Relaxed structures from a DFT study of the reaction Sb (adatom) + Si (top layer) → Sb (top layer) + Si (adatom) (incorporation of an adatom) on clean Si(001)-2×1

They can include metastable forms and reference structures, such as a clean host or a free molecule. Learned potentials proposed many of the starting structures, and made any amorphous part.

A slab (H32SbSi112, net moment 1 μB), relaxed in r2SCAN+rVV10 with the first 64 atoms held:
145
Lattice="15.3748 0 0 0 15.3748 0 0 0 25" pbc="T T F"
H 1.922 0.789 6
H 5.766 0.789 6
H 9.609 0.789 6
H 13.453 0.789 6
H 1.922 3.055 6
H 5.766 3.055 6
H 9.609 3.055 6
H 13.453 3.055 6
H 1.922 4.633 6
H 5.766 4.633 6
H 9.609 4.633 6
H 13.453 4.633 6
H 1.922 6.899 6
H 5.766 6.899 6
H 9.609 6.899 6
H 13.453 6.899 6
H 1.922 8.476 6
H 5.766 8.476 6
H 9.609 8.476 6
H 13.453 8.476 6
H 1.922 10.742 6
H 5.766 10.742 6
H 9.609 10.742 6
H 13.453 10.742 6
H 1.922 12.32 6
H 5.766 12.32 6
H 9.609 12.32 6
H 13.453 12.32 6
H 1.922 14.586 6
H 5.766 14.586 6
H 9.609 14.586 6
H 13.453 14.586 6
Si 1.922 1.922 6.968
Si 5.766 1.922 6.968
Si 9.609 1.922 6.968
Si 13.453 1.922 6.968
Si 1.922 5.766 6.968
Si 5.766 5.766 6.968
Si 9.609 5.766 6.968
Si 13.453 5.766 6.968
Si 1.922 9.609 6.968
Si 5.766 9.609 6.968
Si 9.609 9.609 6.968
Si 13.453 9.609 6.968
Si 1.922 13.453 6.968
Si 5.766 13.453 6.968
Si 9.609 13.453 6.968
Si 13.453 13.453 6.968
Si 0 1.922 8.327
Si 3.844 1.922 8.327
Si 7.687 1.922 8.327
Si 11.531 1.922 8.327
Si 0 5.766 8.327
Si 3.844 5.766 8.327
Si 7.687 5.766 8.327
Si 11.531 5.766 8.327
Si 0 9.609 8.327
Si 3.844 9.609 8.327
Si 7.687 9.609 8.327
Si 11.531 9.609 8.327
Si 0 13.453 8.327
Si 3.844 13.453 8.327
Si 7.687 13.453 8.327
Si 11.531 13.453 8.327
Si 7.692 0.007 9.706
Si 11.583 0.006 9.702
Si 15.337 0.007 9.702
Si 3.853 3.839 9.677
Si 7.621 3.832 9.67
Si 11.561 3.833 9.669
Si 15.323 3.832 9.667
Si 3.898 7.697 9.674
Si 7.653 7.7 9.672
Si 11.581 7.694 9.679
Si 15.361 7.694 9.677
Si 3.881 11.525 9.699
Si 7.644 11.526 9.702
Si 11.54 11.528 9.696
Si 15.322 11.536 9.677
Si 3.897 15.369 9.674
Si 1.945 -0.001 10.939
Si 1.89 3.841 10.939
Si 9.587 3.793 10.9
Si 1.951 7.69 10.94
Si 9.613 7.724 10.922
Si 1.902 11.532 10.939
Si 9.653 0.031 11.014
Si 9.587 11.511 10.997
Si 5.729 3.833 11.118
Si 13.447 3.808 11.11
Si 5.776 7.714 11.126
Si 13.482 7.705 11.117
Si 13.434 11.557 11.127
Si 5.784 15.347 11.121
Si 13.455 0.031 11.184
Si 5.765 11.506 11.176
Si 9.571 5.746 12.106
Si 1.907 1.919 12.267
Si 1.914 5.765 12.262
Si 1.939 9.611 12.268
Si 1.924 13.453 12.265
Si 9.616 13.453 12.306
Si 9.654 1.977 12.365
Si 13.502 5.743 12.447
Si 9.595 9.575 12.35
Si 5.711 1.894 12.502
Si 5.711 5.778 12.48
Si 13.497 9.638 12.52
Si 13.406 1.959 12.63
Si 5.81 9.584 12.621
Si 5.772 13.443 12.563
Si 13.451 13.465 12.565
Si 11.418 5.738 13.495
Si 7.767 5.745 13.597
Si 7.717 1.892 13.75
Si 3.719 1.802 13.8
Si 0.099 2.039 13.813
Si 0.096 5.657 13.789
Si 3.728 5.875 13.791
Si 3.747 9.493 13.816
Si 11.497 9.641 13.794
Si 0.124 9.732 13.798
Si 7.794 13.323 13.836
Si 0.112 13.352 13.803
Si 3.737 13.554 13.803
Si 11.435 13.601 13.846
Si 7.849 9.609 13.944
Si 11.39 1.995 13.995
Si 0.991 0.009 14.54
Si 2.856 3.843 14.526
Si 0.977 7.688 14.523
Si 2.855 11.524 14.541
Si 10.521 11.6 14.592
Si 8.693 15.334 14.572
Si 10.876 7.598 14.743
Si 8.341 3.86 14.806
Si 8.555 7.503 14.905
Si 10.667 4.124 15.022
Si 10.898 0.048 15.278
Si 0.635 3.854 15.26
Si 3.197 7.678 15.263
Si 0.632 11.539 15.267
Si 8.314 11.515 15.29
Si 3.214 15.367 15.265
Sb 10.135 6.258 16.855

A slab (H32SbSi112, net moment 1 μB), relaxed in r2SCAN+rVV10 with the first 64 atoms held:
145
Lattice="15.3748 0 0 0 15.3748 0 0 0 25" pbc="T T F"
H 1.922 0.789 6
H 5.766 0.789 6
H 9.609 0.789 6
H 13.453 0.789 6
H 1.922 3.055 6
H 5.766 3.055 6
H 9.609 3.055 6
H 13.453 3.055 6
H 1.922 4.633 6
H 5.766 4.633 6
H 9.609 4.633 6
H 13.453 4.633 6
H 1.922 6.899 6
H 5.766 6.899 6
H 9.609 6.899 6
H 13.453 6.899 6
H 1.922 8.476 6
H 5.766 8.476 6
H 9.609 8.476 6
H 13.453 8.476 6
H 1.922 10.742 6
H 5.766 10.742 6
H 9.609 10.742 6
H 13.453 10.742 6
H 1.922 12.32 6
H 5.766 12.32 6
H 9.609 12.32 6
H 13.453 12.32 6
H 1.922 14.586 6
H 5.766 14.586 6
H 9.609 14.586 6
H 13.453 14.586 6
Si 1.922 1.922 6.968
Si 5.766 1.922 6.968
Si 9.609 1.922 6.968
Si 13.453 1.922 6.968
Si 1.922 5.766 6.968
Si 5.766 5.766 6.968
Si 9.609 5.766 6.968
Si 13.453 5.766 6.968
Si 1.922 9.609 6.968
Si 5.766 9.609 6.968
Si 9.609 9.609 6.968
Si 13.453 9.609 6.968
Si 1.922 13.453 6.968
Si 5.766 13.453 6.968
Si 9.609 13.453 6.968
Si 13.453 13.453 6.968
Si 0 1.922 8.327
Si 3.844 1.922 8.327
Si 7.687 1.922 8.327
Si 11.531 1.922 8.327
Si 0 5.766 8.327
Si 3.844 5.766 8.327
Si 7.687 5.766 8.327
Si 11.531 5.766 8.327
Si 0 9.609 8.327
Si 3.844 9.609 8.327
Si 7.687 9.609 8.327
Si 11.531 9.609 8.327
Si 0 13.453 8.327
Si 3.844 13.453 8.327
Si 7.687 13.453 8.327
Si 11.531 13.453 8.327
Si 7.683 0.006 9.697
Si 11.586 0.004 9.692
Si 15.344 0.003 9.695
Si 3.858 3.841 9.68
Si 7.634 3.843 9.685
Si 11.544 3.842 9.681
Si 15.331 3.832 9.661
Si 3.9 7.691 9.675
Si 7.663 7.691 9.683
Si 11.581 7.687 9.678
Si 15.373 7.698 9.668
Si 3.863 11.532 9.686
Si 7.645 11.523 9.702
Si 11.544 11.528 9.693
Si 15.305 11.528 9.689
Si 3.9 15.373 9.676
Si 1.947 -0.001 10.938
Si 1.893 3.842 10.939
Si 1.952 7.689 10.942
Si 9.626 7.695 10.948
Si 1.89 11.532 10.939
Si 9.647 0.026 10.983
Si 9.584 3.847 10.96
Si 9.6 11.507 10.991
Si 5.735 3.839 11.127
Si 13.45 3.806 11.089
Si 5.777 7.7 11.129
Si 13.493 7.715 11.091
Si 5.741 11.531 11.143
Si 5.785 15.366 11.128
Si 13.463 0.009 11.165
Si 13.414 11.526 11.157
Si 1.916 1.92 12.265
Si 9.66 1.958 12.329
Si 1.9 5.764 12.264
Si 9.535 5.778 12.259
Si 1.917 9.612 12.268
Si 9.605 9.571 12.331
Si 1.919 13.453 12.267
Si 9.619 13.457 12.284
Si 13.52 5.76 12.394
Si 5.734 1.911 12.526
Si 5.709 5.769 12.513
Si 13.434 1.939 12.582
Si 5.758 9.614 12.554
Si 13.442 9.591 12.566
Si 5.763 13.457 12.551
Si 13.444 13.451 12.564
Si 11.492 5.757 13.546
Si 7.724 5.766 13.738
Si 3.725 1.81 13.804
Si 7.758 1.945 13.769
Si 0.103 2.033 13.8
Si 0.071 5.659 13.79
Si 3.711 5.873 13.795
Si 3.729 9.498 13.805
Si 0.101 9.717 13.801
Si 7.789 9.685 13.797
Si 0.104 13.347 13.804
Si 7.795 13.365 13.801
Si 3.733 13.559 13.803
Si 11.42 13.552 13.829
Si 11.425 1.939 13.905
Si 11.434 9.468 13.886
Si 0.985 0.004 14.539
Si 2.835 3.842 14.528
Si 0.965 7.68 14.53
Si 2.849 11.528 14.538
Si 10.51 11.519 14.573
Si 8.716 15.36 14.557
Si 8.408 3.871 14.904
Si 10.779 3.974 15.015
Si 10.743 7.495 15.065
Si 8.287 11.53 15.204
Si 10.924 0.024 15.257
Si 0.606 3.852 15.254
Si 3.192 7.681 15.261
Si 0.624 11.531 15.262
Si 3.21 15.371 15.264
Sb 8.128 7.688 15.429
Si 12.084 5.745 15.892

A slab (H32SbSi112, net moment 1 μB), relaxed in r2SCAN+rVV10 with the first 64 atoms held:
145
Lattice="15.3748 0 0 0 15.3748 0 0 0 25" pbc="T T F"
H 1.922 0.789 6
H 5.766 0.789 6
H 9.609 0.789 6
H 13.453 0.789 6
H 1.922 3.055 6
H 5.766 3.055 6
H 9.609 3.055 6
H 13.453 3.055 6
H 1.922 4.633 6
H 5.766 4.633 6
H 9.609 4.633 6
H 13.453 4.633 6
H 1.922 6.899 6
H 5.766 6.899 6
H 9.609 6.899 6
H 13.453 6.899 6
H 1.922 8.476 6
H 5.766 8.476 6
H 9.609 8.476 6
H 13.453 8.476 6
H 1.922 10.742 6
H 5.766 10.742 6
H 9.609 10.742 6
H 13.453 10.742 6
H 1.922 12.32 6
H 5.766 12.32 6
H 9.609 12.32 6
H 13.453 12.32 6
H 1.922 14.586 6
H 5.766 14.586 6
H 9.609 14.586 6
H 13.453 14.586 6
Si 1.922 1.922 6.968
Si 5.766 1.922 6.968
Si 9.609 1.922 6.968
Si 13.453 1.922 6.968
Si 1.922 5.766 6.968
Si 5.766 5.766 6.968
Si 9.609 5.766 6.968
Si 13.453 5.766 6.968
Si 1.922 9.609 6.968
Si 5.766 9.609 6.968
Si 9.609 9.609 6.968
Si 13.453 9.609 6.968
Si 1.922 13.453 6.968
Si 5.766 13.453 6.968
Si 9.609 13.453 6.968
Si 13.453 13.453 6.968
Si 0 1.922 8.327
Si 3.844 1.922 8.327
Si 7.687 1.922 8.327
Si 11.531 1.922 8.327
Si 0 5.766 8.327
Si 3.844 5.766 8.327
Si 7.687 5.766 8.327
Si 11.531 5.766 8.327
Si 0 9.609 8.327
Si 3.844 9.609 8.327
Si 7.687 9.609 8.327
Si 11.531 9.609 8.327
Si 0 13.453 8.327
Si 3.844 13.453 8.327
Si 7.687 13.453 8.327
Si 11.531 13.453 8.327
Si 3.899 0.002 9.676
Si 3.863 3.842 9.685
Si 11.545 3.846 9.693
Si 15.305 3.847 9.688
Si 7.645 3.852 9.702
Si 3.9 7.684 9.675
Si 7.663 7.684 9.683
Si 11.581 7.687 9.678
Si 15.373 7.677 9.668
Si 3.859 11.533 9.679
Si 7.634 11.532 9.685
Si 11.544 11.532 9.681
Si 15.331 11.543 9.661
Si 7.683 15.369 9.697
Si 11.585 15.37 9.693
Si 15.344 15.372 9.695
Si 1.947 0 10.938
Si 1.89 3.842 10.939
Si 1.952 7.686 10.941
Si 9.626 7.679 10.947
Si 1.893 11.532 10.939
Si 9.601 3.868 10.992
Si 9.584 11.527 10.96
Si 9.646 15.348 10.984
Si 5.785 0.008 11.127
Si 5.741 3.843 11.143
Si 5.777 7.675 11.129
Si 13.493 7.66 11.091
Si 5.735 11.535 11.127
Si 13.45 11.568 11.088
Si 13.415 3.85 11.156
Si 13.463 15.366 11.165
Si 1.919 1.921 12.267
Si 9.62 1.917 12.284
Si 1.917 5.763 12.267
Si 9.607 5.804 12.331
Si 1.9 9.61 12.265
Si 9.535 9.596 12.259
Si 9.659 13.416 12.33
Si 1.917 13.454 12.266
Si 13.52 9.615 12.393
Si 5.763 1.917 12.55
Si 5.709 9.606 12.512
Si 5.733 13.463 12.526
Si 13.445 1.924 12.563
Si 5.758 5.761 12.554
Si 13.443 5.784 12.566
Si 13.435 13.436 12.582
Si 11.492 9.619 13.545
Si 7.725 9.608 13.737
Si 3.733 1.817 13.802
Si 11.422 1.826 13.829
Si 0.104 2.028 13.804
Si 7.794 2.008 13.801
Si 0.102 5.656 13.801
Si 7.79 5.69 13.796
Si 3.729 5.879 13.804
Si 3.711 9.504 13.794
Si 0.071 9.715 13.79
Si 0.103 13.339 13.801
Si 7.757 13.431 13.77
Si 3.725 13.566 13.805
Si 11.435 5.907 13.886
Si 11.426 13.435 13.904
Si 2.851 3.849 14.538
Si 0.966 7.694 14.529
Si 2.834 11.534 14.529
Si 0.984 15.37 14.538
Si 8.717 0.014 14.558
Si 10.51 3.857 14.575
Si 8.409 11.504 14.903
Si 10.78 11.401 15.016
Si 10.744 7.88 15.064
Si 8.285 3.845 15.202
Si 3.208 0.006 15.263
Si 0.626 3.843 15.263
Si 3.192 7.696 15.26
Si 0.606 11.521 15.255
Si 10.926 15.352 15.255
Sb 8.129 7.687 15.429
Si 12.087 9.63 15.891

A slab (H32SbSi112, net moment 1 μB), relaxed in r2SCAN+rVV10 with the first 64 atoms held:
145
Lattice="15.3748 0 0 0 15.3748 0 0 0 25" pbc="T T F"
H 1.922 0.789 6
H 5.766 0.789 6
H 9.609 0.789 6
H 13.453 0.789 6
H 1.922 3.055 6
H 5.766 3.055 6
H 9.609 3.055 6
H 13.453 3.055 6
H 1.922 4.633 6
H 5.766 4.633 6
H 9.609 4.633 6
H 13.453 4.633 6
H 1.922 6.899 6
H 5.766 6.899 6
H 9.609 6.899 6
H 13.453 6.899 6
H 1.922 8.476 6
H 5.766 8.476 6
H 9.609 8.476 6
H 13.453 8.476 6
H 1.922 10.742 6
H 5.766 10.742 6
H 9.609 10.742 6
H 13.453 10.742 6
H 1.922 12.32 6
H 5.766 12.32 6
H 9.609 12.32 6
H 13.453 12.32 6
H 1.922 14.586 6
H 5.766 14.586 6
H 9.609 14.586 6
H 13.453 14.586 6
Si 1.922 1.922 6.968
Si 5.766 1.922 6.968
Si 9.609 1.922 6.968
Si 13.453 1.922 6.968
Si 1.922 5.766 6.968
Si 5.766 5.766 6.968
Si 9.609 5.766 6.968
Si 13.453 5.766 6.968
Si 1.922 9.609 6.968
Si 5.766 9.609 6.968
Si 9.609 9.609 6.968
Si 13.453 9.609 6.968
Si 1.922 13.453 6.968
Si 5.766 13.453 6.968
Si 9.609 13.453 6.968
Si 13.453 13.453 6.968
Si 0 1.922 8.327
Si 3.844 1.922 8.327
Si 7.687 1.922 8.327
Si 11.531 1.922 8.327
Si 0 5.766 8.327
Si 3.844 5.766 8.327
Si 7.687 5.766 8.327
Si 11.531 5.766 8.327
Si 0 9.609 8.327
Si 3.844 9.609 8.327
Si 7.687 9.609 8.327
Si 11.531 9.609 8.327
Si 0 13.453 8.327
Si 3.844 13.453 8.327
Si 7.687 13.453 8.327
Si 11.531 13.453 8.327
Si 7.671 -0.001 9.678
Si 11.585 -0.001 9.683
Si 7.654 3.846 9.692
Si 11.555 3.847 9.685
Si 15.326 3.846 9.671
Si 3.852 3.854 9.666
Si 3.911 7.686 9.687
Si 7.664 7.684 9.689
Si 11.568 7.679 9.699
Si 15.356 7.688 9.685
Si 3.876 11.534 9.694
Si 7.639 11.533 9.699
Si 11.532 11.537 9.7
Si 15.322 11.531 9.674
Si 3.884 15.363 9.657
Si 15.358 15.372 9.68
Si 1.898 3.844 10.939
Si 1.952 7.69 10.94
Si 1.898 11.531 10.937
Si 1.949 15.373 10.939
Si 9.632 -0.001 10.951
Si 9.612 3.856 10.981
Si 9.609 7.66 10.98
Si 9.577 11.544 11.004
Si 13.448 3.85 11.117
Si 5.729 3.874 11.091
Si 13.473 7.688 11.137
Si 13.435 11.531 11.12
Si 5.761 15.339 11.082
Si 13.482 15.371 11.128
Si 5.795 7.685 11.156
Si 5.756 11.542 11.165
Si 1.944 1.921 12.263
Si 9.682 1.917 12.269
Si 9.58 5.749 12.347
Si 1.927 5.767 12.264
Si 1.924 9.611 12.267
Si 9.57 9.586 12.289
Si 1.925 13.451 12.265
Si 9.558 13.494 12.327
Si 5.689 1.914 12.389
Si 13.517 1.927 12.51
Si 13.479 5.763 12.535
Si 13.468 9.618 12.534
Si 13.481 13.444 12.53
Si 5.768 5.75 12.564
Si 5.772 9.611 12.565
Si 5.778 13.477 12.576
Si 7.71 1.902 13.538
Si 3.77 1.816 13.789
Si 11.512 1.921 13.754
Si 0.137 2.029 13.792
Si 0.12 5.649 13.803
Si 11.456 5.773 13.784
Si 3.739 5.876 13.799
Si 3.738 9.507 13.803
Si 11.43 9.578 13.768
Si 0.111 9.718 13.803
Si 7.8 9.682 13.812
Si 0.117 13.341 13.805
Si 11.456 13.493 13.773
Si 3.739 13.568 13.8
Si 7.773 5.659 13.863
Si 7.785 13.509 13.894
Si 2.877 3.839 14.527
Si 0.99 7.685 14.535
Si 2.857 11.538 14.539
Si 1.01 15.372 14.527
Si 10.468 11.545 14.554
Si 10.815 0.036 14.933
Si 10.822 3.823 14.892
Si 8.441 0.144 15.02
Si 8.454 3.673 15.001
Si 10.822 7.679 14.984
Si 8.261 11.565 15.188
Si 3.236 0.011 15.254
Si 0.651 3.834 15.263
Si 3.213 7.69 15.258
Si 0.631 11.529 15.267
Sb 8.216 7.686 15.467
Si 7.15 1.92 15.89

A slab (H32SbSi112, net moment 1 μB), relaxed in r2SCAN+rVV10 with the first 64 atoms held:
145
Lattice="15.3748 0 0 0 15.3748 0 0 0 25" pbc="T T F"
H 1.922 0.789 6
H 5.766 0.789 6
H 9.609 0.789 6
H 13.453 0.789 6
H 1.922 3.055 6
H 5.766 3.055 6
H 9.609 3.055 6
H 13.453 3.055 6
H 1.922 4.633 6
H 5.766 4.633 6
H 9.609 4.633 6
H 13.453 4.633 6
H 1.922 6.899 6
H 5.766 6.899 6
H 9.609 6.899 6
H 13.453 6.899 6
H 1.922 8.476 6
H 5.766 8.476 6
H 9.609 8.476 6
H 13.453 8.476 6
H 1.922 10.742 6
H 5.766 10.742 6
H 9.609 10.742 6
H 13.453 10.742 6
H 1.922 12.32 6
H 5.766 12.32 6
H 9.609 12.32 6
H 13.453 12.32 6
H 1.922 14.586 6
H 5.766 14.586 6
H 9.609 14.586 6
H 13.453 14.586 6
Si 1.922 1.922 6.968
Si 5.766 1.922 6.968
Si 9.609 1.922 6.968
Si 13.453 1.922 6.968
Si 1.922 5.766 6.968
Si 5.766 5.766 6.968
Si 9.609 5.766 6.968
Si 13.453 5.766 6.968
Si 1.922 9.609 6.968
Si 5.766 9.609 6.968
Si 9.609 9.609 6.968
Si 13.453 9.609 6.968
Si 1.922 13.453 6.968
Si 5.766 13.453 6.968
Si 9.609 13.453 6.968
Si 13.453 13.453 6.968
Si 0 1.922 8.327
Si 3.844 1.922 8.327
Si 7.687 1.922 8.327
Si 11.531 1.922 8.327
Si 0 5.766 8.327
Si 3.844 5.766 8.327
Si 7.687 5.766 8.327
Si 11.531 5.766 8.327
Si 0 9.609 8.327
Si 3.844 9.609 8.327
Si 7.687 9.609 8.327
Si 11.531 9.609 8.327
Si 0 13.453 8.327
Si 3.844 13.453 8.327
Si 7.687 13.453 8.327
Si 11.531 13.453 8.327
Si 3.895 0.004 9.69
Si 7.658 0.003 9.693
Si 15.369 0.006 9.699
Si 3.86 3.842 9.679
Si 7.653 3.833 9.666
Si 11.543 3.84 9.68
Si 15.325 3.841 9.683
Si 3.888 7.687 9.684
Si 7.675 7.698 9.664
Si 11.578 7.691 9.673
Si 15.351 7.691 9.684
Si 3.864 11.529 9.69
Si 7.628 11.527 9.693
Si 11.548 11.533 9.688
Si 15.336 11.526 9.697
Si 11.589 15.372 9.675
Si 9.627 7.69 10.935
Si 9.637 15.373 10.934
Si 1.958 0.026 10.985
Si 1.901 3.843 10.958
Si 9.588 3.848 10.958
Si 1.932 7.692 10.959
Si 1.917 11.515 10.983
Si 9.586 11.525 10.96
Si 5.766 3.806 11.086
Si 13.424 3.829 11.118
Si 5.8 7.714 11.098
Si 13.457 7.701 11.12
Si 13.432 11.542 11.134
Si 13.471 15.366 11.132
Si 5.773 0.01 11.158
Si 5.733 11.526 11.153
Si 9.604 1.914 12.269
Si 1.97 1.958 12.328
Si 1.845 5.768 12.268
Si 9.554 5.783 12.267
Si 1.923 9.583 12.328
Si 9.572 9.592 12.275
Si 1.931 13.457 12.284
Si 9.608 13.459 12.271
Si 5.837 5.753 12.399
Si 13.417 1.911 12.532
Si 13.4 5.762 12.489
Si 13.463 9.621 12.532
Si 5.741 1.936 12.574
Si 5.767 9.599 12.567
Si 5.754 13.455 12.556
Si 13.449 13.456 12.559
Si 3.813 5.752 13.542
Si 11.408 1.796 13.817
Si 0.069 1.95 13.769
Si 7.781 2.009 13.793
Si 7.771 5.675 13.771
Si 0.014 5.769 13.753
Si 11.398 5.793 13.755
Si 11.426 9.583 13.764
Si 0.099 9.688 13.808
Si 7.801 9.691 13.792
Si 0.11 13.354 13.806
Si 7.785 13.365 13.798
Si 3.735 13.554 13.825
Si 11.419 13.575 13.814
Si 3.737 1.948 13.902
Si 3.761 9.477 13.876
Si 8.676 0 14.543
Si 10.466 3.801 14.527
Si 10.486 11.571 14.536
Si 2.834 11.519 14.572
Si 1.023 15.359 14.556
Si 0.717 3.875 14.918
Si 0.65 7.692 14.893
Si 3.088 3.981 15.009
Si 3.014 7.509 15.022
Si 10.744 7.689 14.965
Si 3.231 0.028 15.247
Si 8.248 3.843 15.211
Si 0.612 11.526 15.228
Si 8.271 11.534 15.221
Si 10.9 15.371 15.289
Sb 8.135 7.671 15.418
Si 4.357 5.778 15.899

A slab (H32SbSi112, net moment 1 μB), relaxed in r2SCAN+rVV10 with the first 64 atoms held:
145
Lattice="15.3748 0 0 0 15.3748 0 0 0 25" pbc="T T F"
H 1.922 0.789 6
H 5.766 0.789 6
H 9.609 0.789 6
H 13.453 0.789 6
H 1.922 3.055 6
H 5.766 3.055 6
H 9.609 3.055 6
H 13.453 3.055 6
H 1.922 4.633 6
H 5.766 4.633 6
H 9.609 4.633 6
H 13.453 4.633 6
H 1.922 6.899 6
H 5.766 6.899 6
H 9.609 6.899 6
H 13.453 6.899 6
H 1.922 8.476 6
H 5.766 8.476 6
H 9.609 8.476 6
H 13.453 8.476 6
H 1.922 10.742 6
H 5.766 10.742 6
H 9.609 10.742 6
H 13.453 10.742 6
H 1.922 12.32 6
H 5.766 12.32 6
H 9.609 12.32 6
H 13.453 12.32 6
H 1.922 14.586 6
H 5.766 14.586 6
H 9.609 14.586 6
H 13.453 14.586 6
Si 1.922 1.922 6.968
Si 5.766 1.922 6.968
Si 9.609 1.922 6.968
Si 13.453 1.922 6.968
Si 1.922 5.766 6.968
Si 5.766 5.766 6.968
Si 9.609 5.766 6.968
Si 13.453 5.766 6.968
Si 1.922 9.609 6.968
Si 5.766 9.609 6.968
Si 9.609 9.609 6.968
Si 13.453 9.609 6.968
Si 1.922 13.453 6.968
Si 5.766 13.453 6.968
Si 9.609 13.453 6.968
Si 13.453 13.453 6.968
Si 0 1.922 8.327
Si 3.844 1.922 8.327
Si 7.687 1.922 8.327
Si 11.531 1.922 8.327
Si 0 5.766 8.327
Si 3.844 5.766 8.327
Si 7.687 5.766 8.327
Si 11.531 5.766 8.327
Si 0 9.609 8.327
Si 3.844 9.609 8.327
Si 7.687 9.609 8.327
Si 11.531 9.609 8.327
Si 0 13.453 8.327
Si 3.844 13.453 8.327
Si 7.687 13.453 8.327
Si 11.531 13.453 8.327
Si 3.846 0.01 9.667
Si 7.641 -0.001 9.681
Si 11.555 0.003 9.681
Si 15.321 0.004 9.673
Si 3.907 3.839 9.684
Si 7.675 3.841 9.695
Si 11.566 3.838 9.707
Si 15.352 3.844 9.685
Si 3.875 7.691 9.695
Si 7.641 7.693 9.694
Si 11.546 7.695 9.693
Si 15.321 7.685 9.677
Si 3.882 11.52 9.657
Si 7.675 11.529 9.683
Si 11.576 11.528 9.692
Si 15.357 11.529 9.678
Si 1.893 0.001 10.94
Si 1.95 3.845 10.937
Si 1.898 7.686 10.94
Si 1.947 11.529 10.937
Si 9.596 0.004 10.952
Si 9.612 3.837 11.008
Si 9.587 7.723 10.978
Si 9.625 11.523 10.978
Si 5.725 0.026 11.091
Si 13.444 0.011 11.122
Si 5.796 3.83 11.144
Si 13.475 3.844 11.144
Si 13.439 7.678 11.13
Si 5.762 11.499 11.079
Si 13.483 11.524 11.126
Si 5.76 7.698 11.161
Si 1.926 1.924 12.265
Si 9.608 1.887 12.333
Si 1.924 5.765 12.267
Si 9.625 5.8 12.285
Si 1.927 9.609 12.265
Si 9.587 9.632 12.345
Si 1.945 13.451 12.262
Si 9.685 13.46 12.267
Si 5.693 13.445 12.395
Si 13.466 1.92 12.549
Si 5.756 5.755 12.544
Si 13.482 9.601 12.527
Si 13.52 13.457 12.503
Si 5.768 1.902 12.563
Si 13.453 5.765 12.552
Si 5.773 9.635 12.57
Si 7.718 13.452 13.545
Si 11.518 13.459 13.744
Si 0.116 1.807 13.804
Si 3.738 2.031 13.8
Si 11.443 1.97 13.805
Si 3.737 5.655 13.805
Si 11.417 5.717 13.796
Si 7.793 5.78 13.768
Si 0.108 5.868 13.801
Si 0.117 9.496 13.803
Si 11.464 9.601 13.776
Si 3.739 9.726 13.802
Si 3.77 13.344 13.79
Si 0.137 13.558 13.791
Si 7.768 1.759 13.883
Si 7.786 9.717 13.869
Si 0.994 3.839 14.537
Si 2.863 7.691 14.536
Si 1.01 11.526 14.528
Si 2.876 15.368 14.526
Si 8.713 3.782 14.556
Si 10.854 11.553 14.899
Si 10.887 15.366 14.912
Si 10.889 7.677 14.964
Si 8.486 11.696 15.007
Si 8.523 15.187 15.034
Si 10.927 3.842 15.154
Si 3.219 3.841 15.267
Si 0.639 7.681 15.258
Si 3.237 11.541 15.259
Si 0.652 15.365 15.258
Sb 8.282 7.699 15.481
Si 7.18 13.453 15.898
